Relaxed structures from a DFT study of Rh(acac)2 adsorbed on Rh(211)

They can include metastable forms and reference structures, such as a clean host or a free molecule. Learned potentials proposed many of the starting structures, and made any amorphous part.

A slab (C10H14O4Rh121), relaxed in rev-vdW-DF2 with the first 60 atoms held:
149
Lattice="13.4753 0 0 -2.6951 13.2031 0 0 0 25" pbc="T T F"
Rh 6.738 0 6
Rh -0.27 1.32 6
Rh 6.199 2.641 6
Rh -0.808 3.961 6
Rh 5.66 5.281 6
Rh -1.347 6.601 6
Rh 5.121 7.922 6
Rh -1.887 9.242 6
Rh 4.582 10.562 6
Rh -2.426 11.883 6
Rh 2.156 0.44 6.778
Rh 8.624 1.76 6.778
Rh 1.617 3.081 6.778
Rh 8.085 4.401 6.778
Rh 1.078 5.721 6.778
Rh 7.546 7.042 6.778
Rh 0.539 8.362 6.778
Rh 7.007 9.682 6.778
Rh 0 11.002 6.778
Rh 6.468 12.323 6.778
Rh 11.05 0.88 7.556
Rh 4.043 2.2 7.556
Rh 10.511 3.521 7.556
Rh 3.504 4.841 7.556
Rh 9.972 6.161 7.556
Rh 2.965 7.482 7.556
Rh 9.433 8.802 7.556
Rh 2.426 10.122 7.556
Rh 8.894 11.443 7.556
Rh 1.887 12.763 7.556
Rh 0 0 8.334
Rh 6.468 1.32 8.334
Rh -0.539 2.641 8.334
Rh 5.929 3.961 8.334
Rh -1.078 5.281 8.334
Rh 5.39 6.601 8.334
Rh -1.617 7.922 8.334
Rh 4.851 9.242 8.334
Rh -2.156 10.562 8.334
Rh 4.312 11.883 8.334
Rh 8.894 0.44 9.112
Rh 1.887 1.76 9.112
Rh 8.355 3.081 9.112
Rh 1.347 4.401 9.112
Rh 7.816 5.721 9.112
Rh 0.808 7.042 9.112
Rh 7.277 8.362 9.112
Rh 0.27 9.682 9.112
Rh 6.738 11.002 9.112
Rh -0.269 12.323 9.112
Rh 4.312 0.88 9.89
Rh 10.78 2.2 9.89
Rh 3.773 3.521 9.89
Rh 10.241 4.841 9.89
Rh 3.234 6.161 9.89
Rh 9.702 7.482 9.89
Rh 2.695 8.802 9.89
Rh 9.163 10.122 9.89
Rh 2.156 11.443 9.89
Rh 8.624 12.763 9.89
Rh 12.101 6.602 10.648
Rh 4.56 10.554 10.649
Rh 4.02 13.189 10.643
Rh 13.187 1.315 10.658
Rh 6.177 2.631 10.657
Rh 12.654 3.954 10.651
Rh 5.635 5.274 10.664
Rh 5.097 7.917 10.651
Rh 11.569 9.242 10.65
Rh 11.031 11.881 10.654
Rh 2.131 0.443 11.402
Rh 8.596 1.757 11.402
Rh 1.602 3.076 11.392
Rh 8.063 4.39 11.398
Rh 1.042 5.711 11.399
Rh 7.521 7.032 11.395
Rh 0.507 8.356 11.392
Rh 6.974 9.673 11.388
Rh -0.029 11.005 11.398
Rh 6.437 12.317 11.389
Rh 11.05 0.897 12.199
Rh 4.04 2.202 12.203
Rh 10.505 3.508 12.199
Rh 3.499 4.824 12.206
Rh 9.977 6.146 12.203
Rh 2.96 7.47 12.188
Rh 9.432 8.796 12.175
Rh 2.421 10.131 12.179
Rh 8.891 11.454 12.176
Rh 1.885 12.792 12.206
Rh 0.009 0.008 13.045
Rh 6.502 1.31 13.04
Rh -0.525 2.655 13.031
Rh 5.927 3.988 13.01
Rh 12.373 5.292 13.012
Rh 5.397 6.602 13.026
Rh -1.619 7.929 13.032
Rh 4.846 9.241 13.035
Rh 11.308 10.561 13.03
Rh 4.312 11.885 13.024
Rh 8.898 0.394 13.684
Rh 1.865 1.756 13.69
Rh 8.338 3.09 13.726
Rh 1.311 4.417 13.678
Rh 7.816 5.745 13.701
Rh 0.783 7.047 13.693
Rh 7.255 8.367 13.689
Rh 0.248 9.684 13.691
Rh 6.72 10.985 13.688
Rh -0.272 12.326 13.69
Rh 3.165 6.18 14.422
Rh 9.643 7.508 14.414
Rh 2.624 8.797 14.408
Rh 9.104 10.112 14.41
Rh 2.101 11.412 14.41
Rh 8.582 12.713 14.408
Rh 4.337 0.863 14.499
Rh 10.762 2.159 14.491
Rh 10.205 4.843 14.461
Rh 3.684 3.541 14.576
Rh 6.1 2.685 15.217
H 7.493 0.232 16.246
O 8.076 2.805 16.152
H -0.468 4.043 16.257
O 10.423 4.476 16.417
O 3.647 0.793 16.487
C 8.851 1.871 16.544
C 2.906 3.077 16.533
C 11.01 3.298 16.497
C 10.281 2.053 16.624
C 4.15 3.847 16.686
H 4.923 5.854 16.732
H 12.933 2.334 16.783
H 2.002 3.64 16.781
H 3.11 5.771 16.757
C 2.863 1.676 16.926
C 12.468 3.321 16.89
C 8.246 0.565 16.98
O 5.31 3.271 16.959
H 10.832 1.224 17.075
C 4.052 5.297 17.106
H 6.299 12.978 17.125
H 1.04 0.7 17.419
H 7.712 0.741 17.93
C 1.857 1.223 17.947
H 12.548 3.655 17.941
H 4.058 5.366 18.209
H 1.434 2.051 18.526
H 2.328 0.488 18.613

A slab (C10H14O4Rh121), relaxed in rev-vdW-DF2 with the first 60 atoms held:
149
Lattice="13.4753 0 0 -2.6951 13.2031 0 0 0 25" pbc="T T F"
Rh 6.738 0 6
Rh -0.27 1.32 6
Rh 6.199 2.641 6
Rh -0.808 3.961 6
Rh 5.66 5.281 6
Rh -1.347 6.601 6
Rh 5.121 7.922 6
Rh -1.887 9.242 6
Rh 4.582 10.562 6
Rh -2.426 11.883 6
Rh 2.156 0.44 6.778
Rh 8.624 1.76 6.778
Rh 1.617 3.081 6.778
Rh 8.085 4.401 6.778
Rh 1.078 5.721 6.778
Rh 7.546 7.042 6.778
Rh 0.539 8.362 6.778
Rh 7.007 9.682 6.778
Rh 0 11.002 6.778
Rh 6.468 12.323 6.778
Rh 11.05 0.88 7.556
Rh 4.043 2.2 7.556
Rh 10.511 3.521 7.556
Rh 3.504 4.841 7.556
Rh 9.972 6.161 7.556
Rh 2.965 7.482 7.556
Rh 9.433 8.802 7.556
Rh 2.426 10.122 7.556
Rh 8.894 11.443 7.556
Rh 1.887 12.763 7.556
Rh 0 0 8.334
Rh 6.468 1.32 8.334
Rh -0.539 2.641 8.334
Rh 5.929 3.961 8.334
Rh -1.078 5.281 8.334
Rh 5.39 6.601 8.334
Rh -1.617 7.922 8.334
Rh 4.851 9.242 8.334
Rh -2.156 10.562 8.334
Rh 4.312 11.883 8.334
Rh 8.894 0.44 9.112
Rh 1.887 1.76 9.112
Rh 8.355 3.081 9.112
Rh 1.347 4.401 9.112
Rh 7.816 5.721 9.112
Rh 0.808 7.042 9.112
Rh 7.277 8.362 9.112
Rh 0.27 9.682 9.112
Rh 6.738 11.002 9.112
Rh -0.269 12.323 9.112
Rh 4.312 0.88 9.89
Rh 10.78 2.2 9.89
Rh 3.773 3.521 9.89
Rh 10.241 4.841 9.89
Rh 3.234 6.161 9.89
Rh 9.702 7.482 9.89
Rh 2.695 8.802 9.89
Rh 9.163 10.122 9.89
Rh 2.156 11.443 9.89
Rh 8.624 12.763 9.89
Rh 12.101 6.602 10.648
Rh 4.56 10.554 10.649
Rh 4.02 13.189 10.643
Rh 13.187 1.315 10.658
Rh 6.177 2.631 10.657
Rh 12.654 3.954 10.651
Rh 5.635 5.274 10.664
Rh 5.097 7.917 10.651
Rh 11.569 9.242 10.65
Rh 11.031 11.881 10.654
Rh 2.131 0.443 11.402
Rh 8.596 1.757 11.403
Rh 1.602 3.076 11.392
Rh 8.064 4.39 11.398
Rh 1.042 5.711 11.399
Rh 7.521 7.032 11.395
Rh 0.507 8.356 11.392
Rh 6.974 9.673 11.388
Rh -0.029 11.006 11.398
Rh 6.437 12.317 11.389
Rh 11.05 0.897 12.199
Rh 4.04 2.202 12.203
Rh 10.505 3.508 12.199
Rh 3.499 4.824 12.206
Rh 9.977 6.146 12.203
Rh 2.96 7.47 12.188
Rh 9.432 8.796 12.175
Rh 2.421 10.131 12.179
Rh 8.891 11.454 12.176
Rh 1.885 12.792 12.206
Rh 0.009 0.008 13.045
Rh 6.502 1.31 13.041
Rh -0.525 2.655 13.031
Rh 5.927 3.988 13.01
Rh 12.373 5.292 13.012
Rh 5.397 6.602 13.026
Rh -1.619 7.929 13.032
Rh 4.846 9.241 13.035
Rh 11.308 10.561 13.03
Rh 4.312 11.885 13.024
Rh 8.898 0.394 13.684
Rh 1.866 1.756 13.69
Rh 8.338 3.09 13.726
Rh 1.311 4.417 13.678
Rh 7.817 5.745 13.701
Rh 0.783 7.048 13.693
Rh 7.256 8.367 13.689
Rh 0.248 9.685 13.691
Rh 6.72 10.985 13.688
Rh -0.272 12.327 13.69
Rh 3.165 6.18 14.422
Rh 9.643 7.508 14.414
Rh 2.624 8.797 14.408
Rh 9.104 10.112 14.41
Rh 2.101 11.413 14.411
Rh 8.582 12.713 14.408
Rh 4.337 0.863 14.499
Rh 10.763 2.159 14.491
Rh 10.206 4.843 14.461
Rh 3.684 3.541 14.576
Rh 6.101 2.685 15.217
H 7.495 0.229 16.247
O 8.076 2.804 16.153
H -0.463 4.034 16.259
O 10.428 4.472 16.417
O 3.648 0.797 16.489
C 8.851 1.869 16.544
C 2.91 3.082 16.535
C 11.013 3.293 16.497
C 10.281 2.05 16.624
C 4.153 3.853 16.685
H 4.925 5.861 16.723
H 12.934 2.325 16.786
H 2.005 3.645 16.784
H 3.111 5.776 16.754
C 2.869 1.681 16.932
C 12.47 3.314 16.892
C 8.246 0.564 16.982
O 5.313 3.277 16.958
H 10.831 1.219 17.075
C 4.055 5.304 17.102
H 6.298 12.978 17.131
H 1.057 0.697 17.448
H 7.709 0.743 17.93
H 12.549 3.649 17.942
C 1.873 1.233 17.964
H 4.064 5.377 18.204
H 1.446 2.065 18.536
H 2.354 0.511 18.637

A slab (C10H14O4Rh121), relaxed in rev-vdW-DF2 with the first 60 atoms held:
149
Lattice="13.4753 0 0 -2.6951 13.2031 0 0 0 25" pbc="T T F"
Rh 6.738 0 6
Rh -0.27 1.32 6
Rh 6.199 2.641 6
Rh -0.808 3.961 6
Rh 5.66 5.281 6
Rh -1.347 6.601 6
Rh 5.121 7.922 6
Rh -1.887 9.242 6
Rh 4.582 10.562 6
Rh -2.426 11.883 6
Rh 2.156 0.44 6.778
Rh 8.624 1.76 6.778
Rh 1.617 3.081 6.778
Rh 8.085 4.401 6.778
Rh 1.078 5.721 6.778
Rh 7.546 7.042 6.778
Rh 0.539 8.362 6.778
Rh 7.007 9.682 6.778
Rh 0 11.002 6.778
Rh 6.468 12.323 6.778
Rh 11.05 0.88 7.556
Rh 4.043 2.2 7.556
Rh 10.511 3.521 7.556
Rh 3.504 4.841 7.556
Rh 9.972 6.161 7.556
Rh 2.965 7.482 7.556
Rh 9.433 8.802 7.556
Rh 2.426 10.122 7.556
Rh 8.894 11.443 7.556
Rh 1.887 12.763 7.556
Rh 0 0 8.334
Rh 6.468 1.32 8.334
Rh -0.539 2.641 8.334
Rh 5.929 3.961 8.334
Rh -1.078 5.281 8.334
Rh 5.39 6.601 8.334
Rh -1.617 7.922 8.334
Rh 4.851 9.242 8.334
Rh -2.156 10.562 8.334
Rh 4.312 11.883 8.334
Rh 8.894 0.44 9.112
Rh 1.887 1.76 9.112
Rh 8.355 3.081 9.112
Rh 1.347 4.401 9.112
Rh 7.816 5.721 9.112
Rh 0.808 7.042 9.112
Rh 7.277 8.362 9.112
Rh 0.27 9.682 9.112
Rh 6.738 11.002 9.112
Rh -0.269 12.323 9.112
Rh 4.312 0.88 9.89
Rh 10.78 2.2 9.89
Rh 3.773 3.521 9.89
Rh 10.241 4.841 9.89
Rh 3.234 6.161 9.89
Rh 9.702 7.482 9.89
Rh 2.695 8.802 9.89
Rh 9.163 10.122 9.89
Rh 2.156 11.443 9.89
Rh 8.624 12.763 9.89
Rh 11.572 9.243 10.649
Rh 4.558 10.556 10.648
Rh 13.187 1.315 10.655
Rh 6.175 2.626 10.655
Rh 12.65 3.957 10.653
Rh 5.64 5.276 10.654
Rh 12.1 6.602 10.653
Rh 5.098 7.919 10.652
Rh 11.032 11.881 10.656
Rh 4.019 13.196 10.651
Rh 2.132 0.442 11.396
Rh 8.589 1.752 11.405
Rh 1.591 3.08 11.395
Rh 8.057 4.39 11.395
Rh 1.041 5.715 11.4
Rh 7.53 7.033 11.392
Rh 0.509 8.356 11.399
Rh 6.975 9.671 11.387
Rh -0.028 11.003 11.401
Rh 6.435 12.316 11.389
Rh 11.053 0.891 12.193
Rh 4.026 2.218 12.202
Rh 10.498 3.504 12.2
Rh 3.489 4.848 12.191
Rh 9.982 6.139 12.208
Rh 2.964 7.459 12.208
Rh 9.442 8.794 12.176
Rh 2.425 10.116 12.182
Rh 8.891 11.451 12.175
Rh 1.887 12.783 12.189
Rh 0.014 0.011 13.046
Rh -0.533 2.65 13.025
Rh 5.917 3.993 12.992
Rh 12.372 5.292 13.024
Rh 5.409 6.604 13.005
Rh -1.615 7.933 13.033
Rh 4.85 9.239 13.037
Rh 11.313 10.564 13.031
Rh 4.309 11.881 13.024
Rh 6.492 1.316 13.103
Rh 8.889 0.388 13.683
Rh 1.872 1.756 13.693
Rh 8.329 3.097 13.719
Rh 1.305 4.417 13.676
Rh 7.828 5.741 13.697
Rh 0.792 7.043 13.701
Rh 7.264 8.367 13.687
Rh 0.256 9.692 13.699
Rh 6.721 10.98 13.689
Rh -0.267 12.336 13.701
Rh 9.649 7.503 14.417
Rh 2.63 8.804 14.412
Rh 9.108 10.107 14.409
Rh 2.1 11.436 14.416
Rh 8.58 12.708 14.403
Rh 4.316 0.886 14.456
Rh 10.732 2.144 14.485
Rh 3.707 3.497 14.483
Rh 10.201 4.822 14.485
Rh 3.236 6.167 14.497
Rh 6.054 2.77 15.233
H -0.462 3.701 16.246
H 7.338 0.123 16.296
O 7.966 2.659 16.27
O 3.011 3.913 16.377
O 10.413 4.327 16.42
H 6.289 7.634 16.407
C 10.961 3.125 16.502
O 5.893 4.458 16.509
C 4.085 6.079 16.485
C 8.762 1.711 16.55
C 10.199 1.893 16.59
C 2.934 5.204 16.579
C 5.471 5.639 16.589
H 0.791 5.409 16.703
H 7.493 6.342 16.778
C 8.194 0.373 16.942
H 12.819 2.075 16.949
C 12.408 3.093 16.934
H 3.934 7.09 16.876
H 6.241 12.768 16.905
H 10.748 1.042 17.002
C 6.473 6.703 16.968
C 1.687 5.698 17.27
H 1.691 6.788 17.392
H 12.49 3.534 17.942
H 7.813 0.462 17.975
H 6.373 6.931 18.043
H 1.626 5.222 18.264

A slab (C10H14O4Rh121), relaxed in rev-vdW-DF2 with the first 60 atoms held:
149
Lattice="13.4753 0 0 -2.6951 13.2031 0 0 0 25" pbc="T T F"
Rh 6.738 0 6
Rh -0.27 1.32 6
Rh 6.199 2.641 6
Rh -0.808 3.961 6
Rh 5.66 5.281 6
Rh -1.347 6.601 6
Rh 5.121 7.922 6
Rh -1.887 9.242 6
Rh 4.582 10.562 6
Rh -2.426 11.883 6
Rh 2.156 0.44 6.778
Rh 8.624 1.76 6.778
Rh 1.617 3.081 6.778
Rh 8.085 4.401 6.778
Rh 1.078 5.721 6.778
Rh 7.546 7.042 6.778
Rh 0.539 8.362 6.778
Rh 7.007 9.682 6.778
Rh 0 11.002 6.778
Rh 6.468 12.323 6.778
Rh 11.05 0.88 7.556
Rh 4.043 2.2 7.556
Rh 10.511 3.521 7.556
Rh 3.504 4.841 7.556
Rh 9.972 6.161 7.556
Rh 2.965 7.482 7.556
Rh 9.433 8.802 7.556
Rh 2.426 10.122 7.556
Rh 8.894 11.443 7.556
Rh 1.887 12.763 7.556
Rh 0 0 8.334
Rh 6.468 1.32 8.334
Rh -0.539 2.641 8.334
Rh 5.929 3.961 8.334
Rh -1.078 5.281 8.334
Rh 5.39 6.601 8.334
Rh -1.617 7.922 8.334
Rh 4.851 9.242 8.334
Rh -2.156 10.562 8.334
Rh 4.312 11.883 8.334
Rh 8.894 0.44 9.112
Rh 1.887 1.76 9.112
Rh 8.355 3.081 9.112
Rh 1.347 4.401 9.112
Rh 7.816 5.721 9.112
Rh 0.808 7.042 9.112
Rh 7.277 8.362 9.112
Rh 0.27 9.682 9.112
Rh 6.738 11.002 9.112
Rh -0.269 12.323 9.112
Rh 4.312 0.88 9.89
Rh 10.78 2.2 9.89
Rh 3.773 3.521 9.89
Rh 10.241 4.841 9.89
Rh 3.234 6.161 9.89
Rh 9.702 7.482 9.89
Rh 2.695 8.802 9.89
Rh 9.163 10.122 9.89
Rh 2.156 11.443 9.89
Rh 8.624 12.763 9.89
Rh 13.186 1.317 10.651
Rh 6.177 2.637 10.65
Rh 12.648 3.959 10.655
Rh 5.638 5.275 10.654
Rh 12.111 6.599 10.654
Rh 5.094 7.916 10.657
Rh 11.571 9.239 10.655
Rh 4.554 10.557 10.658
Rh 11.031 11.878 10.655
Rh 4.02 13.201 10.655
Rh 2.126 0.432 11.39
Rh 8.591 1.754 11.392
Rh 1.586 3.076 11.391
Rh 8.052 4.394 11.392
Rh 1.052 5.72 11.396
Rh 7.516 7.035 11.392
Rh 0.519 8.358 11.401
Rh 6.969 9.674 11.395
Rh -0.024 10.992 11.396
Rh 6.436 12.315 11.392
Rh 11.049 0.881 12.175
Rh 4.038 2.201 12.187
Rh 10.507 3.522 12.176
Rh 3.501 4.857 12.19
Rh 9.973 6.163 12.175
Rh 2.969 7.482 12.23
Rh 9.432 8.802 12.176
Rh 2.43 10.126 12.23
Rh 8.889 11.441 12.176
Rh 1.889 12.749 12.19
Rh 13.467 0.001 13.037
Rh 6.474 1.324 13.033
Rh 12.928 2.643 13.037
Rh 5.935 3.967 13.034
Rh -1.08 5.287 13.043
Rh 5.403 6.609 13.023
Rh -1.619 7.925 13.039
Rh 4.852 9.245 13.038
Rh -2.157 10.564 13.043
Rh 4.325 11.887 13.023
Rh 8.888 0.44 13.692
Rh 1.854 1.755 13.687
Rh 8.345 3.08 13.695
Rh 1.324 4.386 13.683
Rh 7.812 5.722 13.692
Rh 0.79 7.04 13.693
Rh 7.273 8.364 13.696
Rh 0.252 9.679 13.693
Rh 6.732 11.001 13.697
Rh -0.299 12.33 13.682
Rh 4.239 0.893 14.399
Rh 10.725 2.191 14.414
Rh 3.711 3.481 14.399
Rh 10.187 4.829 14.415
Rh 9.649 7.47 14.415
Rh 9.108 10.112 14.416
Rh 8.569 12.753 14.414
Rh 3.192 6.121 14.476
Rh 2.625 8.788 14.463
Rh 2.102 11.465 14.476
H 6.912 0.485 16.338
H 6.11 5.016 16.255
H 5.53 12.463 16.336
H 6.803 6.663 16.448
C 3.545 5.691 16.604
C 2.19 11.985 16.613
H 1.494 3.991 16.688
H 3.78 4.619 16.683
H 0.203 5.237 16.704
H -1.043 11.012 16.724
H -0.384 12.679 16.664
H 1.96 13.057 16.695
C 6.054 5.954 16.827
C 4.684 6.564 16.756
C 3.588 11.657 16.753
C 4.59 12.773 16.819
C 2.182 6.038 16.919
O 4.62 7.825 16.932
Rh 2.903 8.845 16.94
O 4.048 10.48 16.931
C 1.091 11.107 16.926
C 1.172 4.943 17.132
C -0.281 11.69 17.132
O 1.767 7.222 17.172
O 1.199 9.857 17.172
H 6.29 5.736 17.883
H 4.809 12.988 17.879
H 1.032 4.805 18.218
H -0.46 11.787 18.216
